Relaxed surfaces of PbW12V (I4/mmm)

Miller indices refer to the conventional cell with roughly a = 3.2 Å, c = 93.2 Å. A slab's termination, or an adsorbate's site, needn't be the most stable one. Unless it was free, the lattice is the bulk crystal's, which may come from another functional.

A (001) slab (2 Pb, 2 V and 24 W atoms), relaxed in r2SCAN:
28
Lattice="3.1643 0 0 0 3.1643 0 0 0 58.0258" pbc="T T F"
Pb 0 0 7.268
W 1.582 1.582 9.471
W 0 0 10.931
W 1.582 1.582 12.546
W 0 0 14.105
V 1.582 1.582 15.619
W 0 0 17.137
W 1.582 1.582 18.701
W 0 0 20.299
W 1.582 1.582 21.878
W 0 0 23.466
W 1.582 1.582 25.051
W 0 0 26.636
W 1.582 1.582 28.222
W 0 0 29.804
W 1.582 1.582 31.39
W 0 0 32.974
W 1.582 1.582 34.56
W 0 0 36.148
W 1.582 1.582 37.727
W 0 0 39.324
W 1.582 1.582 40.889
V 0 0 42.406
W 1.582 1.582 43.921
W 0 0 45.48
W 1.582 1.582 47.094
W 0 0 48.554
Pb 1.582 1.582 50.758

A (110) slab (10 Pb, 10 V and 120 W atoms), relaxed in r2SCAN:
140
Lattice="4.475 0 0 -2.2375 46.5896 0 0 0 23.69" pbc="T T F"
Pb -0.001 2.79 6.268
Pb 2.238 43.8 6.268
W 2.237 4.13 7.399
W 0 5.527 7.419
W 0 14.683 7.422
W 2.237 16.238 7.42
W 0 17.809 7.41
W 2.237 19.373 7.413
W 0 20.944 7.412
W 2.238 22.511 7.413
W 0 24.079 7.413
W 2.237 25.646 7.412
W 0 27.216 7.413
W 2.237 28.781 7.41
W 0 30.351 7.42
W 2.238 31.907 7.422
W 2.238 41.063 7.419
W 0.001 42.46 7.399
W 2.237 7.062 7.48
W -0.001 8.587 7.48
V 2.237 10.068 7.538
W 0 11.556 7.472
W 2.237 13.102 7.452
W 0 33.487 7.452
W 2.238 35.033 7.472
V 0.001 36.522 7.538
W 2.238 38.003 7.48
W 0.001 39.527 7.48
Pb 2.238 1.82 9.291
Pb 0 44.77 9.291
W -0.001 3.887 9.489
W 2.238 42.703 9.489
W 2.237 5.375 9.632
W -0.001 6.997 9.632
V 0 10.056 9.646
W 2.237 11.566 9.634
W 0 13.117 9.611
W 2.237 14.693 9.597
W 0 16.253 9.592
W 2.237 17.82 9.59
W 0 19.382 9.588
W 2.238 20.947 9.587
W 0 22.512 9.588
W 2.238 24.077 9.588
W 0 25.642 9.587
W 2.238 27.207 9.588
W 0 28.77 9.59
W 2.238 30.337 9.592
W 0 31.896 9.597
W 2.238 33.473 9.611
W 0.001 35.024 9.634
V 2.238 36.533 9.646
W 2.238 39.593 9.632
W 0 41.214 9.632
W 2.237 8.539 9.661
W 0 38.05 9.661
Pb -0.002 1.734 11.845
W 2.236 3.822 11.845
W 0 5.289 11.845
W 2.237 6.956 11.845
W -0.001 8.505 11.845
V 2.237 10.041 11.845
W -0.001 11.549 11.845
W 2.237 13.113 11.845
W 0 14.691 11.845
W 2.237 16.25 11.845
W 0 17.82 11.845
W 2.237 19.382 11.845
W 0 20.949 11.845
W 2.237 22.511 11.845
W 0 24.078 11.845
W 2.237 25.64 11.845
W 0 27.208 11.845
W 2.237 28.77 11.845
W 0 30.339 11.845
W 2.238 31.899 11.845
W 0 33.477 11.845
W 2.238 35.041 11.845
V 0.001 36.549 11.845
W 2.238 38.085 11.845
W 0.001 39.633 11.845
W 2.238 41.3 11.845
W 0.002 42.767 11.845
Pb 2.24 44.856 11.845
W 2.237 8.539 14.029
V 0 10.056 14.044
V 2.238 36.533 14.044
W 0 38.05 14.029
W 2.237 5.375 14.058
W -0.001 6.997 14.058
W 2.237 11.566 14.057
W 0 13.117 14.079
W 2.237 14.693 14.093
W 0 16.253 14.098
W 2.237 17.82 14.1
W 0 19.382 14.102
W 2.238 20.947 14.103
W 0 22.512 14.102
W 2.238 24.077 14.102
W 0 25.642 14.103
W 2.238 27.207 14.102
W 0 28.77 14.1
W 2.238 30.337 14.098
W 0 31.896 14.093
W 2.238 33.473 14.079
W 0.001 35.024 14.057
W 2.238 39.593 14.058
W 0 41.214 14.058
W -0.001 3.887 14.201
W 2.238 42.703 14.201
Pb 2.238 1.82 14.399
Pb 0 44.77 14.399
W 2.237 7.062 16.21
W -0.001 8.587 16.21
V 2.237 10.068 16.152
W 0 11.556 16.218
W 2.237 13.102 16.238
W 0 33.487 16.238
W 2.238 35.033 16.218
V 0.001 36.522 16.152
W 2.238 38.003 16.21
W 0.001 39.527 16.21
W 2.237 4.13 16.291
W 0 5.527 16.271
W 0 14.683 16.268
W 2.237 16.238 16.27
W 0 17.809 16.28
W 2.237 19.373 16.277
W 0 20.944 16.279
W 2.238 22.511 16.277
W 0 24.079 16.277
W 2.237 25.646 16.279
W 0 27.216 16.277
W 2.237 28.781 16.28
W 0 30.351 16.27
W 2.238 31.907 16.268
W 2.238 41.063 16.271
W 0.001 42.46 16.291
Pb -0.001 2.79 17.422
Pb 2.238 43.8 17.422

A (112) slab (10 Pb, 10 V and 120 W atoms), relaxed in r2SCAN with the first 52 atoms held:
140
Lattice="4.475 0 0 0 46.6433 0 0 0 25.7562" pbc="T T F"
W 2.238 27.12 10.833
W 0 28.704 10.909
W 2.238 30.291 10.986
W 0 31.868 11.061
W 2.238 33.463 11.138
W 0 35.026 11.213
V 2.238 36.542 11.286
W 0 38.058 11.359
W 2.238 39.603 11.433
W 0 41.225 11.511
W 2.238 42.685 11.581
Pb 0 44.779 11.681
Pb 0 1.435 11.84
W 2.238 3.528 11.94
W 0 4.989 12.011
W 2.238 6.611 12.088
W 0 8.156 12.163
V 2.238 9.672 12.235
W 0 11.188 12.308
W 2.238 12.75 12.383
W 0 14.346 12.46
W 2.238 15.923 12.536
W 0 17.51 12.612
W 2.238 19.094 12.688
W 0 20.678 12.764
W 2.238 22.263 12.84
W 0 23.844 12.916
W 2.238 25.428 12.992
W 0 27.013 13.068
W 2.238 28.596 13.144
W 0 30.184 13.221
W 2.238 31.761 13.296
W 0 33.356 13.373
W 2.238 34.918 13.448
V 0 36.434 13.521
W 2.238 37.951 13.594
W 0 39.495 13.668
W 2.238 41.118 13.746
W 0 42.578 13.816
Pb 2.238 44.671 13.916
Pb 2.238 1.328 14.075
W 0 3.421 14.175
W 2.238 4.881 14.245
W 0 6.504 14.323
W 2.238 8.048 14.398
V 0 9.565 14.47
W 2.238 11.081 14.543
W 0 12.643 14.618
W 2.238 14.239 14.695
W 0 15.815 14.771
W 2.238 17.403 14.847
W 0 18.987 14.923
Pb 0 2.742 6.335
W 2.238 4.039 7.516
W 0 5.43 7.593
W 2.238 6.961 7.729
W 0 8.485 7.804
V 2.238 9.961 7.936
W 0 11.456 7.944
W 2.238 13.005 8.007
W 0 14.593 8.059
W 2.238 16.156 8.137
W 0 17.738 8.206
W 2.238 19.314 8.286
W 0 20.9 8.362
W 2.238 22.481 8.44
W 0 24.066 8.518
W 2.238 25.649 8.594
Pb 2.238 44.189 8.562
W 0 27.237 8.675
W 2.238 28.816 8.748
W 0 30.402 8.83
W 2.238 31.972 8.899
W 0 33.567 8.993
W 2.238 35.128 9.07
V 0 36.633 9.189
W 2.238 38.15 9.203
Pb 2.238 1.605 9.254
W 0 39.689 9.281
W 2.238 41.257 9.333
W 0 42.683 9.456
W 0 3.686 9.577
W 2.238 5.169 9.799
W 0 6.787 9.874
W 2.238 8.32 9.983
V 0 9.834 10.041
W 2.238 11.344 10.101
W 0 12.9 10.158
W 2.238 14.484 10.224
W 0 16.055 10.296
W 2.238 17.635 10.37
W 0 19.213 10.445
W 2.238 20.794 10.52
W 0 22.376 10.596
W 2.238 23.957 10.673
W 0 25.539 10.75
W 2.238 20.567 15.006
W 0 22.15 15.083
W 2.238 23.731 15.16
W 0 25.313 15.236
W 2.238 26.894 15.312
W 0 28.471 15.386
W 2.238 30.052 15.46
W 0 31.623 15.532
W 2.238 33.207 15.598
W 0 34.763 15.655
V 2.238 36.273 15.715
W 0 37.786 15.773
W 2.238 39.32 15.882
W 0 40.938 15.958
W 2.238 42.42 16.179
W 2.238 3.424 16.3
W 0 4.849 16.423
W 2.238 6.418 16.475
Pb 0 44.502 16.502
W 0 7.957 16.553
V 2.238 9.474 16.568
W 0 10.979 16.686
W 2.238 12.539 16.764
W 0 14.135 16.857
W 2.238 15.704 16.926
W 0 17.291 17.009
W 2.238 18.87 17.081
Pb 0 1.917 17.194
W 0 20.458 17.162
W 2.238 22.04 17.239
W 0 23.626 17.316
W 2.238 25.207 17.394
W 0 26.792 17.47
W 2.238 28.368 17.55
W 0 29.951 17.62
W 2.238 31.513 17.697
W 0 33.101 17.749
W 2.238 34.651 17.812
V 0 36.145 17.82
W 2.238 37.622 17.952
W 0 39.145 18.027
W 2.238 40.676 18.163
W 0 42.068 18.24
Pb 2.238 43.365 19.421

A (114) slab (10 Pb, 10 V and 120 W atoms), relaxed in r2SCAN with the first 60 atoms held:
140
Lattice="4.475 0 0 2.2375 46.804 0 0 0 27.7877" pbc="T T F"
Pb 2.238 44.732 11.509
W 4.475 22.186 11.591
W 2.238 23.762 11.742
Pb 4.475 1.216 11.825
W 4.475 25.341 11.894
W 2.238 3.302 12.025
W 2.238 26.92 12.046
W 4.475 4.758 12.165
W 4.475 28.498 12.197
W 2.238 6.375 12.32
W 2.238 30.08 12.349
W 4.475 7.914 12.468
W 4.475 31.652 12.5
V 2.238 9.425 12.613
W 2.238 33.242 12.653
W 4.475 10.936 12.758
W 4.475 34.798 12.802
W 2.238 12.493 12.908
V 2.238 36.309 12.947
W 4.475 14.083 13.06
W 4.475 37.821 13.093
W 2.238 15.654 13.211
W 2.238 39.36 13.24
W 4.475 17.236 13.363
W 4.475 40.977 13.396
W 2.238 18.814 13.515
W 2.238 42.432 13.536
W 4.475 20.393 13.666
Pb 4.475 44.518 13.736
W 2.238 21.972 13.818
W 4.475 23.548 13.97
Pb 2.238 1.003 14.052
W 2.238 25.127 14.121
W 4.475 3.088 14.252
W 4.475 26.706 14.273
W 2.238 4.544 14.392
W 2.238 28.284 14.424
W 4.475 6.161 14.547
W 4.475 29.866 14.576
W 2.238 7.7 14.695
W 2.238 31.438 14.727
V 4.475 9.211 14.84
W 4.475 33.028 14.88
W 2.238 10.722 14.985
W 2.238 34.584 15.03
W 4.475 12.279 15.135
V 4.475 36.095 15.175
W 2.238 13.869 15.288
W 2.238 37.607 15.32
W 4.475 15.44 15.439
W 4.475 39.146 15.468
W 2.238 17.022 15.591
W 2.238 40.763 15.623
W 4.475 18.6 15.742
W 4.475 42.218 15.763
W 2.238 20.179 15.894
W 4.475 21.758 16.045
Pb 2.238 44.304 15.963
W 2.238 23.334 16.197
Pb 4.475 0.789 16.279
Pb 4.476 2.86 6.325
W 2.239 4.062 7.599
W 4.476 5.437 7.766
W 2.238 6.952 7.975
W 4.475 8.463 8.13
V 2.237 9.927 8.33
W 4.475 11.417 8.413
W 2.238 12.96 8.547
W 4.475 14.542 8.676
W 2.238 16.098 8.828
W 4.475 17.674 8.973
W 2.238 19.245 9.129
Pb 2.238 1.6 9.274
W 4.475 20.824 9.283
W 2.237 22.4 9.439
W 4.475 23.978 9.594
W 4.476 3.593 9.676
W 2.237 25.555 9.744
W 4.475 27.137 9.897
W 2.238 5.047 9.953
W 2.237 28.712 10.044
W 4.475 6.665 10.116
W 4.475 30.29 10.201
W 2.238 8.186 10.3
W 2.238 31.858 10.346
V 4.475 9.697 10.432
W 4.475 33.444 10.512
W 2.238 11.199 10.562
W 4.475 12.752 10.692
W 2.238 35.005 10.671
W 2.238 14.329 10.834
V 4.475 36.496 10.859
W 2.236 38.015 10.946
W 4.475 15.894 10.98
W 2.238 17.468 11.129
W 4.474 39.541 11.089
W 2.236 41.112 11.248
W 4.475 19.039 11.28
W 2.238 20.613 11.432
W 4.474 42.517 11.399
W 2.239 3.003 16.389
W 4.475 24.907 16.356
W 4.476 4.408 16.54
W 2.237 26.482 16.508
W 2.238 5.979 16.698
W 4.475 28.053 16.658
W 4.476 7.505 16.842
W 2.237 29.627 16.808
V 2.238 9.024 16.928
W 4.475 31.192 16.954
W 4.475 10.516 17.117
W 2.237 32.769 17.095
W 4.475 34.321 17.226
W 2.237 12.076 17.275
W 4.475 13.662 17.442
V 2.238 35.823 17.356
W 4.475 37.334 17.488
W 2.237 15.231 17.587
W 4.475 16.809 17.744
W 2.237 38.856 17.671
W 4.475 40.473 17.835
W 2.238 18.384 17.89
W 4.475 19.965 18.043
W 2.237 41.928 18.111
W 2.238 21.542 18.193
W 4.475 23.121 18.349
W 2.237 24.696 18.505
Pb 4.474 43.921 18.513
W 4.475 26.276 18.659
W 2.237 27.846 18.814
W 4.475 29.423 18.96
W 2.237 30.979 19.112
W 4.474 32.561 19.24
W 2.237 34.104 19.375
V 4.475 35.594 19.457
W 2.238 37.057 19.658
W 4.475 38.569 19.813
W 2.237 40.084 20.022
W 4.474 41.458 20.189
Pb 2.236 42.66 21.463

A (116) slab (10 Pb, 10 V and 120 W atoms), relaxed in r2SCAN with the first 84 atoms held:
140
Lattice="4.475 0 0 0 47.0707 0 0 0 29.7714" pbc="T T F"
W 0 15.672 11.653
W 2.238 31.685 11.7
Pb 0 0.997 11.799
W 2.238 17.245 11.88
W 0 33.266 11.927
W 2.238 3.071 12.098
W 0 18.814 12.106
W 2.238 34.814 12.15
W 0 4.518 12.307
W 2.238 20.384 12.332
V 0 36.316 12.367
W 2.238 6.126 12.538
W 0 21.954 12.558
W 2.238 37.819 12.583
W 0 7.656 12.759
W 2.238 23.521 12.784
W 0 39.349 12.804
V 2.238 9.159 12.975
W 0 25.091 13.01
W 2.238 40.957 13.035
W 0 10.661 13.192
W 2.238 26.661 13.236
W 0 42.404 13.244
W 2.238 12.209 13.415
W 0 28.23 13.462
Pb 2.238 44.478 13.543
W 0 13.79 13.643
W 2.238 29.804 13.689
W 2.238 15.353 13.868
W 0 31.366 13.914
Pb 2.238 0.678 14.014
W 0 16.926 14.094
W 2.238 32.947 14.142
W 0 2.752 14.313
W 2.238 18.495 14.32
W 0 34.495 14.365
W 2.238 4.199 14.521
W 0 20.065 14.547
V 2.238 35.997 14.581
W 0 5.807 14.753
W 2.238 21.635 14.773
W 0 37.5 14.798
W 2.238 7.337 14.973
W 0 23.202 14.999
W 2.238 39.03 15.018
V 0 8.84 15.19
W 2.238 24.772 15.225
W 0 40.638 15.25
W 2.238 10.342 15.406
W 0 26.342 15.451
W 2.238 42.085 15.459
W 0 11.89 15.629
W 2.238 27.911 15.677
Pb 0 44.159 15.757
W 2.238 13.471 15.857
W 0 29.485 15.904
W 0 15.033 16.082
W 2.238 31.047 16.129
Pb 0 0.359 16.229
W 2.238 16.607 16.309
W 0 32.628 16.357
W 2.238 2.433 16.527
W 0 18.176 16.535
W 2.238 34.176 16.58
W 0 3.88 16.736
W 2.238 19.746 16.761
V 0 35.678 16.796
W 2.238 5.488 16.968
W 0 21.316 16.987
W 2.238 37.181 17.013
W 0 7.018 17.188
W 2.238 22.883 17.213
W 0 38.711 17.233
V 2.238 8.521 17.405
W 0 24.453 17.439
W 2.238 40.319 17.465
W 0 10.023 17.621
W 2.238 26.023 17.666
W 0 41.766 17.673
W 2.238 11.571 17.844
W 0 27.592 17.892
Pb 2.238 43.84 17.972
W 0 13.152 18.072
W 2.238 29.165 18.118
Pb 0 2.995 6.299
W 2.238 4.1 7.658
W 0 5.445 7.928
W 2.238 6.935 8.219
W 0 8.429 8.449
V 2.238 9.873 8.722
W 0 11.35 8.875
W 2.238 12.884 9.08
Pb 2.238 1.647 9.292
W 0 14.455 9.284
W 2.238 16.002 9.513
W 0 3.511 9.744
W 0 17.565 9.738
W 2.238 19.124 9.966
W 2.238 4.929 10.092
W 0 20.694 10.193
W 0 6.533 10.351
W 2.238 22.261 10.42
W 2.238 8.039 10.607
W 0 23.833 10.649
V 0 9.542 10.811
W 2.238 25.406 10.875
W 2.238 11.03 11.012
W 0 26.984 11.104
W 0 12.57 11.213
W 2.238 28.557 11.321
W 2.238 14.133 11.43
W 0 30.126 11.546
W 2.238 14.711 18.225
W 0 30.704 18.341
W 0 16.281 18.45
W 2.238 32.267 18.558
W 2.238 17.853 18.668
W 0 33.807 18.76
W 0 19.431 18.897
V 2.238 35.295 18.96
W 2.238 21.004 19.122
W 0 36.798 19.164
W 0 22.576 19.351
W 2.238 38.305 19.42
W 2.238 24.143 19.579
W 0 39.908 19.68
W 0 25.713 19.805
W 2.238 27.272 20.033
W 2.238 41.326 20.028
W 0 28.835 20.258
W 2.238 30.382 20.487
Pb 0 43.19 20.48
W 0 31.953 20.692
W 2.238 33.487 20.896
V 0 34.965 21.05
W 2.238 36.408 21.322
W 0 37.902 21.552
W 2.238 39.392 21.843
W 0 40.737 22.113
Pb 2.238 41.842 23.472

A (114) slab (10 Pb, 10 V and 120 W atoms), relaxed in r2SCAN with the first 50 atoms held:
140
Lattice="4.475 0 0 2.2375 46.804 0 0 0 25.725" pbc="T T F"
W 4.475 14.083 10.915
W 4.475 37.821 10.948
W 2.238 15.654 11.066
W 2.238 39.36 11.095
W 4.475 17.236 11.218
W 4.475 40.977 11.251
W 2.238 18.814 11.37
W 2.238 42.432 11.391
W 4.475 20.393 11.521
Pb 4.475 44.518 11.591
W 2.238 21.972 11.673
W 4.475 23.548 11.825
Pb 2.238 1.003 11.907
W 2.238 25.127 11.976
W 4.475 3.088 12.107
W 4.475 26.706 12.128
W 2.238 4.544 12.247
W 2.238 28.284 12.279
W 4.475 6.161 12.402
W 4.475 29.866 12.431
W 2.238 7.7 12.55
W 2.238 31.438 12.582
V 4.475 9.211 12.695
W 4.475 33.028 12.735
W 2.238 10.722 12.84
W 2.238 34.584 12.885
W 4.475 12.279 12.99
V 4.475 36.095 13.03
W 2.238 13.869 13.143
W 2.238 37.607 13.175
W 4.475 15.44 13.294
W 4.475 39.146 13.323
W 2.238 17.022 13.446
W 2.238 40.763 13.478
W 4.475 18.6 13.597
W 4.475 42.218 13.618
W 2.238 20.179 13.749
Pb 2.238 44.304 13.818
W 4.475 21.758 13.9
Pb 4.475 0.789 14.134
W 2.238 23.334 14.052
W 4.475 24.913 14.203
W 2.238 2.875 14.334
W 2.238 26.492 14.355
W 4.475 4.33 14.474
W 4.475 28.07 14.507
W 2.238 5.947 14.63
W 2.238 29.653 14.659
W 4.475 7.486 14.777
W 4.475 31.224 14.81
Pb 2.238 2.554 6.481
W 4.475 24.16 7.564
W 2.238 25.641 7.649
W 4.475 3.798 7.718
W 4.475 27.219 7.766
W 2.238 5.187 7.856
W 2.238 28.741 7.883
W 4.475 30.318 8.046
W 4.475 6.709 8.063
W 2.238 8.229 8.209
W 2.238 31.854 8.189
V 4.475 9.692 8.411
W 4.475 33.447 8.379
W 2.238 11.178 8.489
W 2.238 34.997 8.534
Pb 2.238 44.079 8.453
W 4.475 12.723 8.627
V 4.475 36.496 8.73
W 2.238 14.307 8.759
W 2.238 38.008 8.804
W 4.475 15.875 8.921
W 4.475 39.544 8.951
W 2.238 17.455 9.074
W 2.238 41.111 9.077
W 4.475 19.043 9.232
Pb 4.475 1.279 9.337
W 4.475 42.529 9.268
W 2.238 20.62 9.368
W 4.475 22.2 9.461
W 2.238 23.733 9.532
W 2.238 3.352 9.758
W 4.475 25.36 9.751
W 2.238 26.934 9.896
W 4.475 4.825 10.048
W 4.475 28.522 10.05
W 2.238 6.435 10.2
W 2.238 30.087 10.2
W 4.475 7.961 10.378
W 4.475 31.659 10.356
V 2.238 9.469 10.509
W 2.238 33.232 10.514
W 4.475 10.972 10.641
W 4.475 34.79 10.68
W 2.238 12.521 10.773
V 2.238 36.297 10.82
V 2.238 9.01 14.905
W 4.475 10.517 15.045
W 2.238 32.786 14.952
W 4.475 34.335 15.084
W 2.238 12.074 15.211
V 2.238 35.837 15.216
W 4.475 37.345 15.347
W 4.475 13.647 15.369
W 2.238 15.22 15.525
W 2.238 38.872 15.525
W 4.475 16.784 15.675
W 4.475 40.482 15.677
W 2.238 18.373 15.829
W 4.475 19.946 15.974
W 2.238 41.954 15.967
W 2.238 21.573 16.193
W 4.475 23.107 16.264
W 2.238 24.687 16.357
Pb 4.475 44.028 16.388
W 4.475 2.778 16.457
W 4.475 26.263 16.493
W 2.238 4.196 16.648
W 2.238 27.851 16.651
W 4.475 5.762 16.774
W 4.475 29.432 16.804
W 2.238 7.298 16.921
V 4.475 8.81 16.995
W 2.238 30.999 16.966
W 4.475 32.583 17.098
W 2.238 10.309 17.191
W 2.238 34.128 17.236
Pb 2.238 1.228 17.272
W 4.475 11.859 17.346
V 4.475 35.615 17.314
W 2.238 13.453 17.536
W 2.238 37.078 17.516
W 4.475 14.988 17.679
W 4.475 38.597 17.662
W 2.238 16.566 17.842
W 2.238 40.119 17.869
W 4.475 18.088 17.959
W 4.475 41.508 18.007
W 2.238 19.665 18.076
W 4.475 21.147 18.161
Pb 2.238 42.752 19.244
